Relaxed structures from a DFT study of interstitial O in a stack of orthorhombic Hf0.5Zr0.5O2 between W(001) electrodes with 6.0 more O per nm²

They can include metastable forms and reference structures, such as a clean host or a free molecule. Learned potentials proposed many of the starting structures, and made any amorphous part.

A periodic cell (Hf30O137W78Zr30), relaxed in r2SCAN:
275
Lattice="11.3919 0 0 0.3881 11.6729 0 0.3466 0.543 26.3883" pbc="T T T"
W 6.658 6.869 0.025
W 4.047 8.701 0.047
W 8.443 9.434 0.038
W 9.842 0.345 0.082
W 2.918 1.466 0.109
W 0.381 3.149 0.072
W 2.24 5.882 0.085
W 6.98 4.56 1.546
W 1.849 8.169 1.548
W 7.668 0.055 1.592
W 0.678 0.891 1.567
W 5.128 1.968 1.572
W 9.51 2.655 1.593
W 2.567 3.705 1.589
W 11.351 5.371 1.603
W 4.417 6.439 1.582
W 8.855 7.18 1.567
W 6.242 9.115 1.556
W 10.645 9.834 1.555
W 3.707 10.92 1.599
W 6.621 6.816 3.149
W 9.888 0.473 3.176
W 2.93 1.442 3.178
W 7.324 2.306 3.174
W 0.335 3.176 3.196
W 4.772 4.136 3.155
W 9.16 4.969 3.165
W 2.19 5.904 3.181
W 11.024 7.666 3.167
W 4.053 8.63 3.174
W 8.46 9.482 3.163
W 1.48 10.381 3.154
W 5.887 11.326 3.165
W 0.717 0.959 4.688
W 5.142 1.883 4.737
W 9.511 2.738 4.741
W 2.546 3.668 4.693
W 6.953 4.537 4.721
W 11.349 5.436 4.722
W 4.4 6.362 4.658
W 8.802 7.241 4.695
W 1.841 8.146 4.668
W 6.255 9.067 4.689
W 10.668 9.933 4.681
W 3.714 10.865 4.715
W 8.083 11.733 4.762
W 9.91 0.543 6.279
W 2.947 1.406 6.251
W 7.293 2.29 6.346
W 0.3 3.249 6.341
W 4.735 4.103 6.33
W 9.126 4.988 6.29
W 2.168 5.891 6.295
W 6.568 6.791 6.262
W 11.015 7.701 6.273
W 4.044 8.6 6.318
W 8.517 9.518 6.32
W 1.539 10.374 6.256
W 5.913 11.252 6.329
W 0.795 0.922 7.746
W 4.363 6.405 7.65
W 10.802 10.075 7.743
W 2.499 3.549 7.767
W 8.678 7.196 7.804
W 1.738 8 7.781
W 6.272 9.061 7.757
W 5.045 1.838 7.941
W 9.462 2.687 7.944
W 7.089 4.579 7.926
W 11.223 5.678 7.922
W 3.681 11.021 7.944
W 8.321 11.638 8.123
O 6.416 0.873 9.224
O 1.591 2.081 9.287
O 9.823 6.399 9.292
O 11.835 11.529 9.327
O 3.88 0.651 9.416
O 8.209 3.728 9.361
O 10.706 9.075 9.44
O 9.042 1.117 9.453
O 2.764 4.338 9.506
O 4.273 6.689 9.548
O 7.759 7.837 9.529
O 5.486 9.365 9.514
O 2.981 10.241 9.727
O 5.053 2.986 9.819
O 6.358 5.311 9.756
O 1.797 7.939 9.765
O 10.597 3.17 9.891
O 0.572 5.565 9.87
O 8.314 10.544 9.975
Zr 1.89 0.336 10.474
Zr 8.119 5.912 10.502
Zr 3.679 8.458 10.502
Zr 10.295 10.822 10.546
Zr 1.051 3.74 10.613
Zr 4.475 4.853 10.586
Zr 11.33 7.406 10.579
Zr 5.263 1.24 10.906
Zr 7.063 9.209 10.923
Zr 8.947 2.496 10.967
O 7.165 1.859 11.874
O 1.308 1.978 11.912
O 8.296 4.334 11.943
O 9.818 6.505 11.9
O 3.72 6.688 11.932
O 5.26 8.783 11.947
O 10.652 9.08 11.913
O 0.791 11.193 11.864
O 6.266 11.153 11.869
O 2.902 4.154 11.966
O 3.402 0.448 12.112
O 7.346 7.28 12.111
O 9.332 0.376 12.209
O 5.652 5.052 12.412
O 1.08 7.37 12.432
O 2.89 9.457 12.35
O 0.495 4.7 12.495
O 4.904 2.464 12.617
O 10.126 2.731 12.642
O 8.186 9.722 12.609
Hf 5.414 7.002 13.148
Hf 1.002 9.371 13.13
Hf 4.587 10.428 13.126
Hf 11.196 1.065 13.196
Hf 2.965 2.417 13.207
Hf 6.645 3.474 13.224
Hf 9.999 4.733 13.228
Hf 2.186 5.793 13.153
Hf 9.198 8.062 13.21
Hf 7.874 11.714 13.164
O 7.301 1.733 14.425
O 5.236 8.739 14.425
O 0.737 11.047 14.417
O 6.118 11.256 14.397
O 1.264 1.876 14.472
O 2.812 4.059 14.504
O 8.187 4.239 14.469
O 9.722 6.395 14.471
O 3.713 6.559 14.459
O 10.628 8.883 14.457
O 6.151 6.12 14.924
O 7.948 8.12 14.929
O 3.465 10.501 14.888
O 10.016 1.127 14.964
O 3.696 1.446 14.957
O 5.564 3.497 15.037
O 1.074 5.823 14.989
O 1.68 8.469 14.951
O 8.568 10.842 14.975
O 10.624 3.842 15.063
Zr 5.586 1.45 15.715
Zr 8.938 2.676 15.73
Zr 3.555 8.445 15.721
Zr 6.872 9.683 15.686
Zr 10.45 10.787 15.746
Zr 2.035 0.335 15.771
Zr 1.115 3.808 15.789
Zr 4.435 5.024 15.77
Zr 8.005 6.107 15.755
Zr 11.386 7.347 15.755
O 7.4 1.931 16.996
O 8.29 4.439 17.024
O 9.827 6.621 17.016
O 3.814 6.796 17.043
O 5.364 8.949 16.997
O 10.745 9.115 17.006
O 0.866 11.304 16.986
O 6.239 11.441 16.977
O 1.405 2.128 17.058
O 2.934 4.297 17.094
O 3.192 0.405 17.536
O 4.959 2.433 17.517
O 10.102 2.737 17.527
O 5.639 5.084 17.51
O 7.385 7.116 17.524
O 1.155 7.4 17.53
O 2.916 9.487 17.457
O 8.068 9.74 17.464
O 9.843 11.783 17.532
O 0.491 4.802 17.552
Hf 1.034 9.431 18.244
Hf 7.932 11.741 18.234
Hf 11.181 1.18 18.282
Hf 3.082 2.426 18.328
Hf 6.685 3.496 18.252
Hf 9.976 4.754 18.274
Hf 5.495 7.079 18.305
Hf 9.098 8.172 18.264
Hf 4.651 10.486 18.263
Hf 2.192 5.838 18.35
O 7.315 1.745 19.541
O 10.624 8.924 19.527
O 0.753 11.083 19.505
O 6.166 11.221 19.523
O 1.288 1.881 19.629
O 8.2 4.239 19.559
O 9.703 6.424 19.555
O 3.722 6.527 19.624
O 5.204 8.741 19.558
O 2.758 4.044 19.671
O 10.025 1.19 20.025
O 3.759 1.439 20.046
O 5.511 3.509 19.97
O 10.667 3.83 20.015
O 6.157 6.141 20.049
O 7.954 8.186 20.026
O 1.697 8.472 19.968
O 3.477 10.491 20.015
O 8.588 10.817 19.996
O 1.046 5.834 20.105
Zr 5.652 1.439 20.786
Zr 8.956 2.719 20.831
Zr 8.009 6.16 20.84
Zr 11.355 7.403 20.798
Zr 10.446 10.825 20.757
Zr 2.474 12.018 20.84
Zr 4.467 4.964 20.897
Zr 3.52 8.486 20.855
Zr 6.914 9.719 20.881
Zr 1.068 3.796 20.964
O 0.881 11.259 22.035
O 8.29 4.492 22.147
O 9.865 6.666 22.139
O 5.355 9.024 22.146
O 10.723 9.198 22.101
O 6.297 11.505 22.099
O 7.469 1.986 22.199
O 3.806 6.844 22.241
O 1.473 2.111 22.282
O 2.956 4.325 22.329
O 5.032 2.583 22.397
O 10.332 2.914 22.423
O 1.249 7.604 22.444
O 5.764 5.167 22.502
O 2.9 9.568 22.546
O 9.868 11.983 22.481
O 0.522 5 22.637
O 7.413 7.293 22.551
O 8.183 9.858 22.564
O 3.686 12.117 22.587
Hf 11.15 1.19 23.217
Hf 9.978 4.834 23.34
Hf 2.163 6.055 23.333
Hf 5.575 7.109 23.346
Hf 0.986 9.571 23.3
Hf 3.302 2.392 23.4
Hf 6.672 3.541 23.394
Hf 9.161 8.227 23.425
Hf 4.64 10.499 23.448
Hf 7.965 11.814 23.413
O 9.343 6.375 24.627
O 10.849 8.762 24.603
O 6.313 11.012 24.598
O 0.936 11.293 24.587
O 5.069 3.747 24.688
O 8.273 3.908 24.743
O 5.028 8.591 24.68
O 6.966 1.684 24.844
O 4.145 1.232 24.944
O 10.309 1.827 24.868
O 3.595 5.882 24.861
O 9.183 11.131 24.946
O 2.039 2.88 25.007
O 6.294 6.179 25.01
O 1.39 7.129 25.012
O 10.984 4.504 25.091
O 7.958 8.624 25.068
O 3.243 10.263 25.06
W 5.117 4.82 26.267
W 6.187 12.026 26.284
W 7.697 2.891 26.378
W 9.572 5.461 26.369
W 11.477 8.095 26.38
W 1.856 10.914 26.375

A periodic cell (Hf30O137W78Zr30), relaxed in r2SCAN:
275
Lattice="11.3919 0 0 0.3881 11.6729 0 0.3466 0.543 26.3883" pbc="T T T"
W 9.314 4.966 0.015
W 6.73 6.882 0.043
W 11.202 7.622 0.004
W 4.103 8.752 0.048
W 8.524 9.463 0.029
W 1.558 10.393 0
W 9.968 0.423 0.138
W 3.007 1.538 0.104
W 0.463 3.219 0.082
W 2.321 5.943 0.075
W 7.072 4.589 1.54
W 6.322 9.159 1.545
W 7.766 0.094 1.583
W 0.772 0.958 1.579
W 5.219 2 1.566
W 9.598 2.712 1.599
W 2.659 3.768 1.581
W 11.444 5.432 1.604
W 4.495 6.487 1.571
W 8.936 7.225 1.574
W 1.929 8.22 1.554
W 10.724 9.886 1.568
W 3.781 10.976 1.576
W 4.864 4.18 3.15
W 6.708 6.855 3.143
W 9.977 0.53 3.207
W 3.02 1.488 3.19
W 7.421 2.351 3.174
W 0.431 3.227 3.201
W 9.252 5.015 3.169
W 2.275 5.96 3.175
W 11.103 7.72 3.168
W 4.136 8.679 3.158
W 8.545 9.528 3.161
W 1.557 10.442 3.167
W 5.974 11.37 3.155
W 4.49 6.405 4.633
W 0.811 1.013 4.717
W 5.237 1.918 4.724
W 9.621 2.789 4.733
W 2.65 3.706 4.667
W 7.055 4.583 4.696
W 11.45 5.486 4.715
W 8.891 7.286 4.686
W 1.922 8.2 4.662
W 6.338 9.099 4.671
W 10.75 9.993 4.696
W 3.784 10.907 4.664
W 7.786 0.106 4.751
W 9.956 0.626 6.336
W 3.054 1.428 6.321
W 7.406 2.346 6.342
W 4.846 4.167 6.298
W 9.234 5.024 6.286
W 2.269 5.946 6.274
W 6.661 6.82 6.252
W 11.083 7.747 6.263
W 4.113 8.635 6.287
W 8.599 9.56 6.305
W 1.61 10.442 6.279
W 5.986 11.283 6.3
W 0.455 3.289 6.355
W 4.449 6.427 7.632
W 2.684 3.71 7.673
W 6.407 9.083 7.745
W 3.789 10.819 7.714
W 0.778 0.988 7.796
W 8.768 7.218 7.794
W 1.741 8.039 7.774
W 10.839 10.109 7.762
W 5.394 1.856 7.893
W 9.694 2.948 7.942
W 7.124 4.632 7.886
W 11.318 5.733 7.938
W 8.182 11.538 8.106
O 6.205 0.74 9.288
O 8.396 3.857 9.345
O 9.883 6.386 9.286
O 11.829 11.422 9.34
O 8.884 1.036 9.549
O 1.696 1.768 9.492
O 2.769 4.253 9.509
O 4.26 6.684 9.542
O 7.798 7.809 9.52
O 10.617 9.065 9.459
O 5.546 9.288 9.483
O 3.37 10.632 9.63
O 4.896 2.866 9.843
O 6.346 5.209 9.752
O 1.784 8.165 9.775
O 10.678 2.991 9.863
O 0.639 5.554 9.929
O 8.265 10.477 9.943
Zr 3.694 8.522 10.365
Zr 8.14 5.885 10.461
Zr 10.196 10.815 10.537
Zr 1.087 3.66 10.596
Zr 4.445 4.88 10.585
Zr 11.345 7.425 10.572
Zr 2.136 11.843 10.74
Zr 8.923 2.48 10.912
Zr 7.07 9.135 10.911
Zr 5.278 1.332 11.037
O 6.268 11.128 11.818
O 7.109 1.905 11.863
O 8.259 4.342 11.94
O 9.81 6.503 11.886
O 3.683 6.669 11.91
O 5.223 8.734 11.888
O 10.644 9.067 11.941
O 3.476 0.533 11.957
O 1.264 1.917 12.02
O 2.888 4.104 11.968
O 2.809 9.637 12.032
O 0.641 11.204 11.955
O 7.314 7.255 12.113
O 9.252 0.38 12.254
O 5.596 5.039 12.42
O 0.472 4.663 12.48
O 1.096 7.403 12.46
O 10.056 2.738 12.634
O 8.163 9.711 12.602
O 4.889 2.454 12.773
Hf 4.652 10.4 12.952
Hf 2.147 5.778 13.134
Hf 5.355 6.987 13.147
Hf 9.969 4.739 13.215
Hf 9.177 8.05 13.203
Hf 0.995 9.391 13.17
Hf 7.849 11.697 13.189
Hf 11.069 1.097 13.284
Hf 2.913 2.424 13.274
Hf 6.636 3.506 13.257
O 3.037 10.84 14.204
O 7.255 1.736 14.421
O 5.038 8.792 14.369
O 6.008 11.249 14.353
O 1.163 1.956 14.521
O 2.764 4.073 14.515
O 8.142 4.268 14.48
O 9.66 6.397 14.47
O 3.658 6.529 14.468
O 10.59 8.852 14.479
O 11.927 11.056 14.465
O 6.082 6.142 14.937
O 7.852 8.132 14.903
O 9.923 1.154 15.035
O 1.016 5.839 14.966
O 1.676 8.518 14.955
O 8.476 10.842 14.98
O 3.611 1.509 15.064
O 5.564 3.516 15.095
O 10.559 3.86 15.068
O 3.476 10.493 15.553
Zr 5.526 1.458 15.719
Zr 6.771 9.678 15.685
Zr 8.862 2.706 15.765
Zr 1.045 3.843 15.799
Zr 4.386 4.994 15.799
Zr 7.948 6.122 15.758
Zr 11.326 7.343 15.775
Zr 3.487 8.325 15.817
Zr 10.347 10.771 15.802
Zr 1.89 0.471 15.873
O 7.328 1.92 17.003
O 8.224 4.449 17.034
O 9.767 6.63 17.016
O 5.314 8.898 16.992
O 10.691 9.1 17.032
O 0.795 11.288 17.035
O 6.151 11.429 16.96
O 1.317 2.148 17.097
O 2.866 4.285 17.111
O 3.772 6.734 17.082
O 8.006 9.734 17.435
O 4.896 2.415 17.54
O 5.588 5.071 17.536
O 7.335 7.105 17.532
O 1.123 7.386 17.514
O 10.026 2.738 17.553
O 0.416 4.816 17.552
O 2.892 9.356 17.632
O 9.77 11.779 17.57
O 3.065 0.414 17.668
Hf 7.845 11.734 18.242
Hf 11.095 1.178 18.334
Hf 6.625 3.485 18.273
Hf 9.905 4.756 18.296
Hf 5.459 7.06 18.342
Hf 9.034 8.172 18.282
Hf 0.975 9.414 18.294
Hf 4.567 10.47 18.278
Hf 3.027 2.425 18.38
Hf 2.129 5.816 18.387
O 7.252 1.737 19.547
O 10.563 8.902 19.549
O 0.683 11.07 19.539
O 6.098 11.224 19.515
O 8.138 4.229 19.57
O 9.633 6.418 19.567
O 3.665 6.521 19.642
O 5.161 8.738 19.563
O 1.216 1.875 19.661
O 2.684 4.046 19.697
O 5.445 3.505 19.98
O 10.607 3.82 20.015
O 7.885 8.175 20.024
O 1.624 8.459 20.015
O 8.526 10.798 19.978
O 9.955 1.176 20.051
O 3.692 1.464 20.107
O 0.969 5.824 20.111
O 6.103 6.133 20.071
O 3.443 10.487 20.066
Zr 5.595 1.442 20.806
Zr 8.901 2.719 20.847
Zr 11.295 7.387 20.834
Zr 10.372 10.805 20.786
Zr 4.408 4.959 20.928
Zr 7.95 6.159 20.879
Zr 3.471 8.475 20.866
Zr 6.845 9.709 20.87
Zr 2.411 12.007 20.861
Zr 0.987 3.787 21.004
O 8.256 4.478 22.145
O 5.307 8.992 22.14
O 10.678 9.188 22.128
O 0.824 11.243 22.053
O 6.228 11.485 22.094
O 7.413 1.969 22.191
O 9.805 6.656 22.159
O 3.753 6.826 22.239
O 1.409 2.094 22.308
O 2.905 4.314 22.345
O 4.987 2.585 22.423
O 10.304 2.908 22.421
O 5.729 5.159 22.51
O 1.19 7.584 22.469
O 8.133 9.841 22.526
O 9.813 11.978 22.484
O 0.473 5.002 22.646
O 7.365 7.282 22.584
O 2.857 9.536 22.574
O 3.623 12.098 22.599
Hf 11.093 1.167 23.237
Hf 0.951 9.563 23.331
Hf 3.239 2.374 23.388
Hf 6.653 3.536 23.396
Hf 9.929 4.82 23.378
Hf 2.128 6.056 23.357
Hf 5.51 7.092 23.385
Hf 9.122 8.234 23.44
Hf 4.611 10.485 23.435
Hf 7.905 11.788 23.402
O 10.826 8.77 24.627
O 6.259 11.024 24.598
O 0.939 11.315 24.592
O 5.147 3.781 24.743
O 8.288 3.876 24.688
O 9.338 6.376 24.654
O 5.013 8.615 24.67
O 3.652 5.959 24.819
O 4.13 1.287 24.921
O 6.979 1.659 24.862
O 10.223 1.809 24.877
O 9.102 11.036 24.86
O 2.077 2.972 25.012
O 6.331 6.208 25.032
O 1.444 7.207 25.02
O 11.022 4.532 25.099
O 7.965 8.628 25.084
O 3.27 10.309 25.068
W 5.205 4.86 26.301
W 6.274 12.043 26.292
W 7.774 2.894 26.37

A periodic cell (Hf30O137W78Zr30), relaxed in r2SCAN:
275
Lattice="11.3919 0 0 0.3881 11.6729 0 0.3466 0.543 26.3883" pbc="T T T"
W 6.673 6.871 0.032
W 4.059 8.709 0.045
W 8.459 9.435 0.032
W 9.879 0.373 0.108
W 2.938 1.484 0.108
W 0.4 3.168 0.076
W 2.254 5.888 0.084
W 6.996 4.563 1.548
W 1.864 8.178 1.55
W 7.688 0.061 1.592
W 0.695 0.905 1.57
W 5.143 1.972 1.574
W 9.525 2.667 1.599
W 2.584 3.718 1.593
W 11.366 5.384 1.606
W 4.429 6.448 1.586
W 8.869 7.187 1.572
W 6.256 9.122 1.555
W 10.659 9.845 1.559
W 3.72 10.93 1.597
W 9.903 0.483 3.186
W 2.946 1.451 3.18
W 7.339 2.312 3.178
W 0.349 3.186 3.2
W 4.787 4.142 3.159
W 9.174 4.978 3.17
W 2.203 5.914 3.184
W 6.635 6.822 3.152
W 11.037 7.676 3.171
W 4.067 8.638 3.174
W 8.474 9.49 3.164
W 1.494 10.391 3.156
W 5.902 11.334 3.165
W 0.731 0.969 4.691
W 5.156 1.89 4.74
W 9.525 2.747 4.746
W 2.56 3.677 4.695
W 6.966 4.543 4.724
W 11.362 5.445 4.726
W 4.413 6.37 4.66
W 8.815 7.249 4.699
W 1.854 8.154 4.67
W 6.268 9.074 4.691
W 10.682 9.942 4.686
W 3.728 10.873 4.715
W 8.096 11.741 4.766
W 9.921 0.555 6.287
W 2.96 1.413 6.255
W 7.303 2.296 6.35
W 0.316 3.258 6.344
W 4.747 4.111 6.333
W 9.138 4.994 6.295
W 2.18 5.9 6.298
W 6.58 6.797 6.264
W 11.028 7.709 6.277
W 4.056 8.606 6.318
W 8.529 9.525 6.322
W 1.552 10.38 6.258
W 5.924 11.258 6.33
W 0.807 0.926 7.749
W 4.374 6.414 7.652
W 10.817 10.087 7.749
W 2.513 3.559 7.767
W 8.688 7.204 7.806
W 1.748 8.009 7.783
W 6.281 9.067 7.758
W 5.058 1.843 7.942
W 7.096 4.583 7.926
W 11.231 5.683 7.922
W 3.69 11.025 7.946
W 9.493 2.71 7.952
W 8.328 11.643 8.124
O 6.422 0.879 9.227
O 1.597 2.08 9.295
O 9.828 6.404 9.293
O 11.841 11.523 9.322
O 3.885 0.65 9.419
O 8.218 3.741 9.366
O 10.707 9.079 9.443
O 9.046 1.115 9.459
O 2.767 4.342 9.508
O 7.764 7.84 9.53
O 5.49 9.368 9.515
O 4.276 6.692 9.55
O 2.986 10.241 9.727
O 5.057 2.988 9.821
O 6.359 5.314 9.755
O 1.798 7.942 9.766
O 10.6 3.164 9.872
O 0.575 5.565 9.871
O 8.314 10.544 9.975
Zr 1.892 0.334 10.477
Zr 8.121 5.914 10.501
Zr 3.68 8.458 10.503
Zr 10.296 10.824 10.547
Zr 1.053 3.739 10.61
Zr 4.478 4.855 10.588
Zr 11.331 7.409 10.581
Zr 5.263 1.24 10.908
Zr 7.064 9.21 10.926
Zr 8.942 2.497 10.963
O 7.166 1.86 11.875
O 1.306 1.978 11.913
O 8.294 4.336 11.944
O 9.818 6.505 11.9
O 3.719 6.686 11.933
O 5.259 8.784 11.948
O 10.652 9.079 11.915
O 0.789 11.194 11.862
O 6.266 11.153 11.87
O 2.901 4.152 11.965
O 3.401 0.447 12.114
O 7.344 7.279 12.112
O 9.331 0.372 12.214
O 2.887 9.458 12.35
O 5.65 5.051 12.413
O 1.079 7.369 12.433
O 0.493 4.699 12.493
O 4.902 2.462 12.619
O 10.126 2.732 12.631
O 8.185 9.721 12.612
Hf 5.412 7.001 13.149
Hf 1 9.37 13.131
Hf 4.585 10.427 13.128
Hf 11.193 1.065 13.195
Hf 2.963 2.416 13.208
Hf 6.643 3.473 13.226
Hf 9.998 4.732 13.226
Hf 2.184 5.791 13.153
Hf 9.195 8.06 13.21
Hf 7.873 11.713 13.166
O 7.297 1.732 14.426
O 5.232 8.737 14.425
O 0.734 11.046 14.416
O 6.114 11.254 14.397
O 1.26 1.875 14.472
O 2.808 4.058 14.504
O 8.185 4.237 14.47
O 9.719 6.393 14.471
O 3.709 6.557 14.459
O 10.625 8.882 14.459
O 6.146 6.118 14.925
O 7.944 8.117 14.928
O 3.461 10.499 14.888
O 10.011 1.126 14.962
O 3.691 1.444 14.957
O 5.56 3.495 15.038
O 1.069 5.82 14.988
O 1.675 8.467 14.952
O 8.563 10.841 14.977
O 10.62 3.837 15.06
Zr 5.581 1.448 15.715
Zr 8.933 2.673 15.731
Zr 3.551 8.442 15.721
Zr 6.867 9.68 15.687
Zr 10.446 10.785 15.745
Zr 2.029 0.333 15.77
Zr 1.11 3.806 15.789
Zr 4.429 5.021 15.771
Zr 8.001 6.105 15.755
Zr 11.381 7.345 15.755
O 7.393 1.929 16.996
O 8.283 4.437 17.025
O 9.821 6.618 17.017
O 3.808 6.793 17.043
O 5.357 8.947 16.995
O 10.738 9.112 17.007
O 0.859 11.301 16.985
O 6.233 11.438 16.975
O 1.398 2.125 17.058
O 2.927 4.294 17.095
O 3.184 0.402 17.536
O 4.952 2.429 17.518
O 10.096 2.735 17.527
O 5.631 5.08 17.512
O 7.378 7.112 17.523
O 1.148 7.396 17.53
O 2.908 9.483 17.456
O 8.06 9.736 17.465
O 9.836 11.781 17.53
O 0.483 4.798 17.551
Hf 1.026 9.426 18.244
Hf 7.924 11.739 18.233
Hf 11.173 1.176 18.281
Hf 3.074 2.423 18.329
Hf 6.678 3.492 18.253
Hf 9.968 4.75 18.276
Hf 5.489 7.075 18.305
Hf 9.09 8.168 18.265
Hf 4.642 10.483 18.261
Hf 2.183 5.834 18.351
O 7.305 1.742 19.54
O 10.614 8.918 19.528
O 0.744 11.079 19.504
O 6.156 11.22 19.518
O 1.279 1.876 19.628
O 8.191 4.234 19.56
O 9.694 6.419 19.557
O 3.713 6.524 19.623
O 5.196 8.738 19.555
O 2.749 4.04 19.671
O 10.015 1.184 20.022
O 3.747 1.436 20.049
O 5.501 3.504 19.972
O 10.657 3.825 20.017
O 7.943 8.18 20.024
O 1.686 8.467 19.97
O 3.468 10.485 20.014
O 8.577 10.812 19.992
O 1.036 5.83 20.105
O 6.148 6.137 20.05
Zr 5.64 1.438 20.785
Zr 8.948 2.713 20.832
Zr 7.999 6.156 20.844
Zr 11.344 7.397 20.801
Zr 10.434 10.819 20.754
Zr 2.46 12.011 20.838
Zr 4.456 4.961 20.897
Zr 3.511 8.478 20.853
Zr 6.899 9.712 20.869
Zr 1.057 3.792 20.965
O 0.867 11.254 22.033
O 8.283 4.486 22.145
O 9.854 6.662 22.142
O 5.344 9.011 22.141
O 10.712 9.194 22.103
O 6.276 11.495 22.093
O 7.454 1.978 22.193
O 3.795 6.836 22.239
O 1.455 2.103 22.283
O 2.945 4.318 22.329
O 5.018 2.577 22.404
O 10.32 2.907 22.428
O 1.237 7.596 22.447
O 5.754 5.161 22.503
O 2.888 9.56 22.544
O 8.164 9.846 22.55
O 9.853 11.976 22.477
O 0.512 4.994 22.638
O 7.404 7.283 22.558
O 3.668 12.109 22.586
Hf 11.132 1.178 23.22
Hf 9.968 4.827 23.346
Hf 2.154 6.051 23.336
Hf 0.975 9.566 23.302
Hf 3.281 2.383 23.392
Hf 6.667 3.537 23.389
Hf 5.563 7.101 23.352
Hf 9.15 8.227 23.426
Hf 4.63 10.489 23.438
Hf 7.945 11.798 23.402
O 9.341 6.369 24.634
O 10.846 8.756 24.604
O 6.287 11.013 24.594
O 0.937 11.292 24.582
O 5.099 3.755 24.705
O 8.274 3.892 24.728
O 5.019 8.592 24.676
O 4.137 1.25 24.939
O 6.964 1.668 24.852
O 10.268 1.804 24.869
O 3.604 5.892 24.855
O 9.138 11.07 24.904
O 2.047 2.905 25.009
O 6.298 6.184 25.018
O 1.399 7.137 25.015
O 10.988 4.503 25.094
O 7.954 8.611 25.072
O 3.246 10.27 25.06
W 5.134 4.83 26.276
W 6.207 12.03 26.282
W 7.711 2.888 26.374
W 9.587 5.467 26.377
W 11.492 8.109 26.381
W 1.865 10.91 26.377
